Relaxed structures from a DFT study of CO adsorbed on Mo(110) precovered with 6.2 O per nm²

They can include metastable forms and reference structures, such as a clean host or a free molecule. Learned potentials proposed many of the starting structures, and made any amorphous part.

A slab (Mo64O7), relaxed in rev-vdW-DF2 with the first 32 atoms held:
71
Lattice="10.9074 0 0 -3.6358 10.2836 0 0 0 22.5" pbc="T T F"
Mo 0 0 6
Mo 2.727 0 6
Mo 5.454 0 6
Mo 8.181 0 6
Mo -0.909 2.571 6
Mo 1.818 2.571 6
Mo 4.545 2.571 6
Mo 7.272 2.571 6
Mo -1.818 5.142 6
Mo 0.909 5.142 6
Mo 3.636 5.142 6
Mo 6.363 5.142 6
Mo -2.727 7.713 6
Mo 0 7.713 6
Mo 2.727 7.713 6
Mo 5.454 7.713 6
Mo 0.909 1.285 8.226
Mo 3.636 1.285 8.226
Mo 6.363 1.285 8.226
Mo 9.089 1.285 8.226
Mo 0 3.856 8.226
Mo 2.727 3.856 8.226
Mo 5.454 3.856 8.226
Mo 8.181 3.856 8.226
Mo -0.909 6.427 8.226
Mo 1.818 6.427 8.226
Mo 4.545 6.427 8.226
Mo 7.272 6.427 8.226
Mo -1.818 8.998 8.226
Mo 0.909 8.998 8.226
Mo 3.636 8.998 8.226
Mo 6.363 8.998 8.226
Mo -0.893 2.578 10.439
Mo 1.798 2.585 10.42
Mo 4.534 2.562 10.448
Mo 7.282 2.563 10.437
Mo -0.001 7.714 10.427
Mo 5.42 7.72 10.43
Mo 2.718 0 10.473
Mo 5.458 0.003 10.493
Mo 8.176 0.013 10.499
Mo 10.888 0.02 10.481
Mo -1.813 5.136 10.498
Mo 0.913 5.139 10.493
Mo 3.633 5.131 10.502
Mo 6.358 5.129 10.488
Mo 2.713 7.717 10.465
Mo 8.164 7.729 10.481
Mo 3.559 1.359 12.582
Mo 7.093 6.486 12.631
Mo -1.766 8.951 12.617
Mo 0.897 1.3 12.662
Mo 6.295 1.34 12.707
Mo 8.998 1.364 12.679
Mo 0.089 3.815 12.704
Mo 2.815 3.84 12.707
Mo 5.554 3.845 12.687
Mo 8.286 3.824 12.704
Mo -0.959 6.496 12.674
Mo 1.678 6.519 12.656
Mo 4.467 6.495 12.689
Mo 3.703 8.947 12.667
Mo 6.385 8.918 12.708
Mo 0.851 9.017 12.698
O 7.727 0.305 13.831
O 4.886 0.375 13.819
O -1.293 4.892 13.828
O 1.448 4.862 13.826
O 4.17 4.873 13.838
O 6.922 4.858 13.831
O -3.204 9.946 13.809

A slab (Mo64O7), relaxed in rev-vdW-DF2 with the first 32 atoms held:
71
Lattice="10.9074 0 0 -3.6358 10.2836 0 0 0 22.5" pbc="T T F"
Mo 0 0 6
Mo 2.727 0 6
Mo 5.454 0 6
Mo 8.181 0 6
Mo -0.909 2.571 6
Mo 1.818 2.571 6
Mo 4.545 2.571 6
Mo 7.272 2.571 6
Mo -1.818 5.142 6
Mo 0.909 5.142 6
Mo 3.636 5.142 6
Mo 6.363 5.142 6
Mo -2.727 7.713 6
Mo 0 7.713 6
Mo 2.727 7.713 6
Mo 5.454 7.713 6
Mo 0.909 1.285 8.226
Mo 3.636 1.285 8.226
Mo 6.363 1.285 8.226
Mo 9.089 1.285 8.226
Mo 0 3.856 8.226
Mo 2.727 3.856 8.226
Mo 5.454 3.856 8.226
Mo 8.181 3.856 8.226
Mo -0.909 6.427 8.226
Mo 1.818 6.427 8.226
Mo 4.545 6.427 8.226
Mo 7.272 6.427 8.226
Mo -1.818 8.998 8.226
Mo 0.909 8.998 8.226
Mo 3.636 8.998 8.226
Mo 6.363 8.998 8.226
Mo 1.798 2.582 10.424
Mo 7.277 2.582 10.429
Mo -0.004 7.712 10.422
Mo 5.415 7.738 10.443
Mo 2.715 0.005 10.473
Mo 8.165 0.003 10.497
Mo 10.886 0.014 10.492
Mo 4.54 2.558 10.45
Mo 9.995 2.57 10.459
Mo -1.816 5.142 10.501
Mo 0.903 5.127 10.494
Mo 3.63 5.137 10.496
Mo 6.359 5.141 10.492
Mo 2.688 7.714 10.452
Mo 8.169 7.725 10.476
Mo 1.821 10.283 10.483
Mo 3.547 1.364 12.592
Mo 8.962 1.363 12.649
Mo 7.108 6.497 12.638
Mo -1.788 8.953 12.606
Mo 0.922 1.297 12.678
Mo 6.288 1.395 12.679
Mo 0.076 3.824 12.706
Mo 2.8 3.84 12.706
Mo 8.262 3.843 12.721
Mo 5.556 3.858 12.695
Mo -0.976 6.492 12.674
Mo 1.665 6.529 12.654
Mo 4.434 6.509 12.66
Mo 3.666 8.935 12.704
Mo 0.873 9.02 12.683
Mo 6.376 8.981 12.732
O 4.978 0.374 13.811
O -1.3 4.889 13.841
O 1.444 4.863 13.826
O 4.164 4.899 13.818
O 6.891 4.885 13.848
O -3.123 9.952 13.823
O 4.923 10.013 13.839

A slab (Mo64O7), relaxed in rev-vdW-DF2 with the first 32 atoms held:
71
Lattice="10.9074 0 0 -3.6358 10.2836 0 0 0 22.5" pbc="T T F"
Mo 0 0 6
Mo 2.727 0 6
Mo 5.454 0 6
Mo 8.181 0 6
Mo -0.909 2.571 6
Mo 1.818 2.571 6
Mo 4.545 2.571 6
Mo 7.272 2.571 6
Mo -1.818 5.142 6
Mo 0.909 5.142 6
Mo 3.636 5.142 6
Mo 6.363 5.142 6
Mo -2.727 7.713 6
Mo 0 7.713 6
Mo 2.727 7.713 6
Mo 5.454 7.713 6
Mo 0.909 1.285 8.226
Mo 3.636 1.285 8.226
Mo 6.363 1.285 8.226
Mo 9.089 1.285 8.226
Mo 0 3.856 8.226
Mo 2.727 3.856 8.226
Mo 5.454 3.856 8.226
Mo 8.181 3.856 8.226
Mo -0.909 6.427 8.226
Mo 1.818 6.427 8.226
Mo 4.545 6.427 8.226
Mo 7.272 6.427 8.226
Mo -1.818 8.998 8.226
Mo 0.909 8.998 8.226
Mo 3.636 8.998 8.226
Mo 6.363 8.998 8.226
Mo -0.897 2.567 10.438
Mo 1.817 2.58 10.412
Mo 4.536 2.562 10.448
Mo 7.278 2.563 10.44
Mo -0.004 7.713 10.429
Mo 5.442 7.716 10.433
Mo 2.717 0.006 10.48
Mo 8.174 0.017 10.497
Mo 10.89 0.023 10.476
Mo -1.809 5.128 10.5
Mo 0.917 5.134 10.493
Mo 3.644 5.134 10.501
Mo 6.366 5.125 10.491
Mo 2.717 7.716 10.465
Mo 8.165 7.719 10.472
Mo 1.82 10.282 10.492
Mo 3.548 1.347 12.595
Mo 1.704 6.523 12.649
Mo 7.146 6.497 12.649
Mo -1.758 8.898 12.58
Mo 0.884 1.32 12.67
Mo 6.298 1.335 12.696
Mo 9.031 1.32 12.701
Mo 0.114 3.814 12.688
Mo 2.831 3.83 12.707
Mo 5.576 3.846 12.691
Mo 8.291 3.815 12.703
Mo -0.963 6.477 12.681
Mo 4.487 6.482 12.687
Mo 3.708 8.929 12.651
Mo 6.379 8.948 12.688
Mo 0.855 9.017 12.711
O 10.546 0.233 13.824
O 7.66 0.294 13.823
O 4.892 0.358 13.822
O -1.262 4.871 13.828
O 1.464 4.868 13.815
O 4.18 4.873 13.838
O 6.939 4.855 13.837

A slab (Mo64O7), relaxed in rev-vdW-DF2 with the first 32 atoms held:
71
Lattice="10.9074 0 0 -3.6358 10.2836 0 0 0 22.5" pbc="T T F"
Mo 0 0 6
Mo 2.727 0 6
Mo 5.454 0 6
Mo 8.181 0 6
Mo -0.909 2.571 6
Mo 1.818 2.571 6
Mo 4.545 2.571 6
Mo 7.272 2.571 6
Mo -1.818 5.142 6
Mo 0.909 5.142 6
Mo 3.636 5.142 6
Mo 6.363 5.142 6
Mo -2.727 7.713 6
Mo 0 7.713 6
Mo 2.727 7.713 6
Mo 5.454 7.713 6
Mo 0.909 1.285 8.226
Mo 3.636 1.285 8.226
Mo 6.363 1.285 8.226
Mo 9.089 1.285 8.226
Mo 0 3.856 8.226
Mo 2.727 3.856 8.226
Mo 5.454 3.856 8.226
Mo 8.181 3.856 8.226
Mo -0.909 6.427 8.226
Mo 1.818 6.427 8.226
Mo 4.545 6.427 8.226
Mo 7.272 6.427 8.226
Mo -1.818 8.998 8.226
Mo 0.909 8.998 8.226
Mo 3.636 8.998 8.226
Mo 6.363 8.998 8.226
Mo 1.799 2.582 10.425
Mo 7.258 2.588 10.431
Mo -0.025 7.716 10.417
Mo 5.417 7.737 10.445
Mo 2.717 0.001 10.481
Mo 10.887 0.018 10.491
Mo 4.536 2.571 10.453
Mo 9.99 2.569 10.459
Mo 0.899 5.13 10.494
Mo 3.628 5.144 10.499
Mo 6.354 5.147 10.495
Mo 9.083 5.139 10.501
Mo 2.69 7.722 10.456
Mo 8.165 7.726 10.471
Mo 1.819 10.278 10.476
Mo 4.527 10.281 10.497
Mo 3.542 1.392 12.567
Mo 8.945 1.369 12.636
Mo 1.643 6.528 12.636
Mo 7.09 6.486 12.642
Mo -1.783 8.964 12.616
Mo 0.916 1.296 12.687
Mo 6.292 1.382 12.665
Mo 0.056 3.828 12.705
Mo 2.787 3.843 12.716
Mo 5.525 3.858 12.711
Mo 8.242 3.854 12.721
Mo -1 6.498 12.672
Mo 4.436 6.518 12.664
Mo 0.875 8.993 12.698
Mo 3.639 8.997 12.727
Mo 6.372 8.986 12.716
O -1.314 4.89 13.842
O 1.425 4.878 13.817
O 4.127 4.913 13.828
O -3.127 9.966 13.824
O 5.002 10.017 13.84
O 2.101 10.112 13.824
O 6.871 4.872 13.861

A slab (CMo64O8), relaxed in rev-vdW-DF2 with the first 32 atoms held:
73
Lattice="10.9074 0 0 -3.6358 10.2836 0 0 0 22.5" pbc="T T F"
Mo 0 0 6
Mo 2.727 0 6
Mo 5.454 0 6
Mo 8.181 0 6
Mo -0.909 2.571 6
Mo 1.818 2.571 6
Mo 4.545 2.571 6
Mo 7.272 2.571 6
Mo -1.818 5.142 6
Mo 0.909 5.142 6
Mo 3.636 5.142 6
Mo 6.363 5.142 6
Mo -2.727 7.713 6
Mo 0 7.713 6
Mo 2.727 7.713 6
Mo 5.454 7.713 6
Mo 0.909 1.285 8.226
Mo 3.636 1.285 8.226
Mo 6.363 1.285 8.226
Mo 9.089 1.285 8.226
Mo 0 3.856 8.226
Mo 2.727 3.856 8.226
Mo 5.454 3.856 8.226
Mo 8.181 3.856 8.226
Mo -0.909 6.427 8.226
Mo 1.818 6.427 8.226
Mo 4.545 6.427 8.226
Mo 7.272 6.427 8.226
Mo -1.818 8.998 8.226
Mo 0.909 8.998 8.226
Mo 3.636 8.998 8.226
Mo 6.363 8.998 8.226
Mo -0.893 2.574 10.438
Mo 1.802 2.588 10.417
Mo 4.54 2.562 10.45
Mo 7.283 2.565 10.437
Mo 5.416 7.716 10.425
Mo 2.715 0.018 10.47
Mo 8.177 0.012 10.498
Mo 10.903 0.009 10.484
Mo -1.811 5.14 10.499
Mo 0.91 5.14 10.493
Mo 3.635 5.128 10.499
Mo 6.357 5.129 10.49
Mo -0.016 7.727 10.45
Mo 2.717 7.713 10.452
Mo 8.143 7.726 10.466
Mo 1.828 10.283 10.491
Mo 3.55 1.347 12.587
Mo 1.698 6.51 12.65
Mo 7.101 6.49 12.627
Mo 0.895 1.32 12.662
Mo 6.31 1.339 12.699
Mo 9.005 1.363 12.689
Mo 0.097 3.815 12.704
Mo 2.822 3.837 12.706
Mo 5.56 3.845 12.692
Mo 8.293 3.821 12.701
Mo -0.969 6.475 12.679
Mo 4.463 6.492 12.681
Mo 6.372 8.923 12.687
Mo -1.799 8.962 12.744
Mo 0.907 9.016 12.668
Mo 3.687 8.952 12.673
O 7.739 0.29 13.834
O 4.89 0.415 13.807
O -1.277 4.876 13.835
O 1.455 4.863 13.824
O 4.176 4.873 13.835
O 6.931 4.861 13.826
O -3.332 10.031 13.824
C -0.894 8.368 14.446
O -0.506 8.13 15.527

A slab (CMo64O8), relaxed in rev-vdW-DF2 with the first 32 atoms held:
73
Lattice="10.9074 0 0 -3.6358 10.2836 0 0 0 22.5" pbc="T T F"
Mo 0 0 6
Mo 2.727 0 6
Mo 5.454 0 6
Mo 8.181 0 6
Mo -0.909 2.571 6
Mo 1.818 2.571 6
Mo 4.545 2.571 6
Mo 7.272 2.571 6
Mo -1.818 5.142 6
Mo 0.909 5.142 6
Mo 3.636 5.142 6
Mo 6.363 5.142 6
Mo -2.727 7.713 6
Mo 0 7.713 6
Mo 2.727 7.713 6
Mo 5.454 7.713 6
Mo 0.909 1.285 8.226
Mo 3.636 1.285 8.226
Mo 6.363 1.285 8.226
Mo 9.089 1.285 8.226
Mo 0 3.856 8.226
Mo 2.727 3.856 8.226
Mo 5.454 3.856 8.226
Mo 8.181 3.856 8.226
Mo -0.909 6.427 8.226
Mo 1.818 6.427 8.226
Mo 4.545 6.427 8.226
Mo 7.272 6.427 8.226
Mo -1.818 8.998 8.226
Mo 0.909 8.998 8.226
Mo 3.636 8.998 8.226
Mo 6.363 8.998 8.226
Mo 8.193 0.003 10.434
Mo 10.89 0.016 10.417
Mo -1.817 5.139 10.439
Mo 3.599 5.15 10.432
Mo -0.917 10.277 10.445
Mo 1.812 10.264 10.427
Mo 7.263 2.536 10.463
Mo 1.81 2.566 10.507
Mo 4.541 2.562 10.491
Mo 9.995 2.572 10.504
Mo 0.897 5.146 10.46
Mo 6.348 5.154 10.485
Mo 0.002 7.706 10.493
Mo 2.724 7.728 10.498
Mo 5.442 7.729 10.483
Mo 8.173 7.721 10.467
Mo 5.289 3.922 12.632
Mo 7.293 6.419 12.625
Mo -1.904 9.072 12.582
Mo 1.007 1.27 12.705
Mo 3.747 1.283 12.688
Mo 6.492 1.283 12.68
Mo 9.176 1.268 12.699
Mo -0.108 3.935 12.69
Mo 2.637 3.937 12.684
Mo 1.876 6.386 12.675
Mo 4.56 6.356 12.707
Mo -0.934 6.458 12.681
Mo 6.352 9.023 12.66
Mo 0.852 9.068 12.7
Mo 3.548 9.079 12.673
Mo 8.157 3.979 12.755
O -0.345 2.274 13.841
O 2.367 2.307 13.834
O 5.114 2.304 13.82
O 5.857 7.398 13.821
O 2.285 8.024 13.829
O -0.569 8.131 13.805
O 7.814 2.239 13.861
C 8.525 5.097 14.419
O 8.679 5.548 15.496

A slab (CMo64O8), relaxed in rev-vdW-DF2 with the first 32 atoms held:
73
Lattice="10.9074 0 0 -3.6358 10.2836 0 0 0 22.5" pbc="T T F"
Mo 0 0 6
Mo 2.727 0 6
Mo 5.454 0 6
Mo 8.181 0 6
Mo -0.909 2.571 6
Mo 1.818 2.571 6
Mo 4.545 2.571 6
Mo 7.272 2.571 6
Mo -1.818 5.142 6
Mo 0.909 5.142 6
Mo 3.636 5.142 6
Mo 6.363 5.142 6
Mo -2.727 7.713 6
Mo 0 7.713 6
Mo 2.727 7.713 6
Mo 5.454 7.713 6
Mo 0.909 1.285 8.226
Mo 3.636 1.285 8.226
Mo 6.363 1.285 8.226
Mo 9.089 1.285 8.226
Mo 0 3.856 8.226
Mo 2.727 3.856 8.226
Mo 5.454 3.856 8.226
Mo 8.181 3.856 8.226
Mo -0.909 6.427 8.226
Mo 1.818 6.427 8.226
Mo 4.545 6.427 8.226
Mo 7.272 6.427 8.226
Mo -1.818 8.998 8.226
Mo 0.909 8.998 8.226
Mo 3.636 8.998 8.226
Mo 6.363 8.998 8.226
Mo -0.899 2.581 10.43
Mo 1.811 2.57 10.441
Mo 4.559 2.562 10.437
Mo 7.284 2.567 10.436
Mo -0.003 7.712 10.423
Mo 5.418 7.716 10.431
Mo 5.439 0.019 10.506
Mo 8.172 0.015 10.496
Mo 10.879 0.021 10.478
Mo -1.816 5.14 10.494
Mo 0.911 5.145 10.488
Mo 3.629 5.128 10.498
Mo 6.365 5.136 10.489
Mo 2.71 7.72 10.459
Mo 8.16 7.731 10.477
Mo -0.917 10.271 10.472
Mo 0.857 1.298 12.645
Mo 7.107 6.477 12.641
Mo -1.763 8.961 12.617
Mo 6.304 1.326 12.72
Mo 3.559 1.351 12.716
Mo 9.002 1.372 12.677
Mo 0.073 3.828 12.694
Mo 5.545 3.831 12.691
Mo 8.28 3.823 12.703
Mo 2.808 3.877 12.681
Mo -0.975 6.503 12.667
Mo 1.683 6.514 12.652
Mo 4.453 6.495 12.673
Mo 3.704 8.942 12.668
Mo 6.377 8.914 12.7
Mo 0.865 9.002 12.692
O 4.974 0.298 13.844
O 7.772 0.29 13.83
O -1.296 4.894 13.824
O 1.437 4.863 13.825
O 4.188 4.878 13.833
O 6.913 4.861 13.828
O -3.201 9.9 13.804
C 2.638 1.873 14.442
O 2.258 2.083 15.528

A slab (CMo64O8), relaxed in rev-vdW-DF2 with the first 32 atoms held:
73
Lattice="10.9074 0 0 -3.6358 10.2836 0 0 0 22.5" pbc="T T F"
Mo 0 0 6
Mo 2.727 0 6
Mo 5.454 0 6
Mo 8.181 0 6
Mo -0.909 2.571 6
Mo 1.818 2.571 6
Mo 4.545 2.571 6
Mo 7.272 2.571 6
Mo -1.818 5.142 6
Mo 0.909 5.142 6
Mo 3.636 5.142 6
Mo 6.363 5.142 6
Mo -2.727 7.713 6
Mo 0 7.713 6
Mo 2.727 7.713 6
Mo 5.454 7.713 6
Mo 0.909 1.285 8.226
Mo 3.636 1.285 8.226
Mo 6.363 1.285 8.226
Mo 9.089 1.285 8.226
Mo 0 3.856 8.226
Mo 2.727 3.856 8.226
Mo 5.454 3.856 8.226
Mo 8.181 3.856 8.226
Mo -0.909 6.427 8.226
Mo 1.818 6.427 8.226
Mo 4.545 6.427 8.226
Mo 7.272 6.427 8.226
Mo -1.818 8.998 8.226
Mo 0.909 8.998 8.226
Mo 3.636 8.998 8.226
Mo 6.363 8.998 8.226
Mo -0.879 2.59 10.427
Mo 1.796 2.583 10.416
Mo 4.533 2.557 10.446
Mo 7.284 2.567 10.434
Mo -0.001 7.715 10.432
Mo 5.418 7.731 10.44
Mo 8.192 0.043 10.458
Mo 10.889 0.021 10.478
Mo -1.815 5.135 10.499
Mo 0.912 5.148 10.492
Mo 3.631 5.128 10.5
Mo 6.352 5.13 10.491
Mo 2.712 7.716 10.467
Mo 8.162 7.726 10.482
Mo -0.916 10.277 10.476
Mo 1.834 10.279 10.507
Mo 3.549 1.355 12.583
Mo 7.095 6.474 12.644
Mo -1.776 8.944 12.621
Mo 0.887 1.29 12.659
Mo 6.293 1.309 12.702
Mo 8.978 1.327 12.659
Mo 0.08 3.806 12.693
Mo 2.812 3.833 12.7
Mo 5.546 3.834 12.681
Mo 8.28 3.811 12.697
Mo -0.964 6.488 12.679
Mo 1.664 6.496 12.656
Mo 4.487 6.452 12.704
Mo 3.65 8.876 12.743
Mo 6.378 8.905 12.711
Mo 0.828 9.021 12.715
O 4.847 0.401 13.828
O 1.441 4.82 13.826
O 6.923 4.835 13.831
O -1.299 4.884 13.821
O -3.213 9.942 13.81
O 7.724 0.375 13.852
O 4.18 4.837 13.852
C 2.983 7.94 14.42
O 2.707 7.531 15.488
